Relaxed surfaces of Ca6TiO8 (Fm-3m)

Miller indices refer to the conventional cell with roughly a = 9.5 Å. A slab's termination, or an adsorbate's site, needn't be the most stable one. Unless it was free, the lattice is the bulk crystal's, which may come from another functional.

A (111) slab (24 Ca, 32 O and 4 Ti atoms), relaxed in r2SCAN:
60
Lattice="6.6579 0 0 0 11.5318 0 0 0 25.8923" pbc="T T F"
Ca 1.681 1.141 7.781
Ca 4.786 6.597 7.789
Ca 6.531 9.717 7.771
O 6.462 7.774 8.682
O 1.548 10.666 8.712
O 3.213 1.849 8.959
O 0.095 1.635 9.113
O 4.825 5.018 9.117
O 3.425 7.451 9.125
O 1.912 4.953 9.247
O 5.279 10.637 9.155
Ca 4.974 2.907 9.927
Ca 1.737 8.589 10.083
Ca 3.377 11.483 10.131
Ti 3.235 5.701 10.231
Ca 0.031 5.789 10.248
Ti 6.582 0.079 10.32
Ca 1.726 2.921 10.317
Ca 5.026 8.594 10.385
O 0.075 9.907 11.344
O 1.415 0.758 11.369
O 5.24 0.819 11.352
O 3.368 4.139 11.391
O 1.912 6.646 11.383
O 4.821 6.62 11.512
O 6.647 3.847 11.565
O 3.318 9.609 11.585
Ca 6.64 1.975 12.945
Ca 4.987 4.79 12.89
Ca 3.311 7.635 12.947
Ca 1.658 10.56 12.89
Ca 1.658 4.82 13.002
Ca 4.987 10.581 13.002
O 6.647 0.001 14.307
O 3.318 5.763 14.327
O 1.492 2.99 14.381
O 5.241 2.964 14.51
O 0.039 5.471 14.502
O 1.911 8.791 14.54
O 4.744 8.852 14.523
O 3.404 11.235 14.548
Ca 1.697 1.016 15.507
Ca 3.36 3.821 15.644
Ca 5.055 6.688 15.575
Ti 3.253 9.53 15.572
Ti 6.564 3.909 15.661
Ca 5.066 1.021 15.81
Ca 0.048 9.659 15.761
Ca 1.645 6.703 15.966
O 5.241 4.657 16.646
O 1.95 10.504 16.737
O 0.096 2.158 16.767
O 1.496 4.592 16.775
O 3.424 7.975 16.78
O 6.542 7.761 16.933
O 3.133 1.836 17.21
O 4.877 10.476 17.18
Ca 1.457 3.012 18.104
Ca 5.01 8.469 18.111
Ca 3.202 11.424 18.122
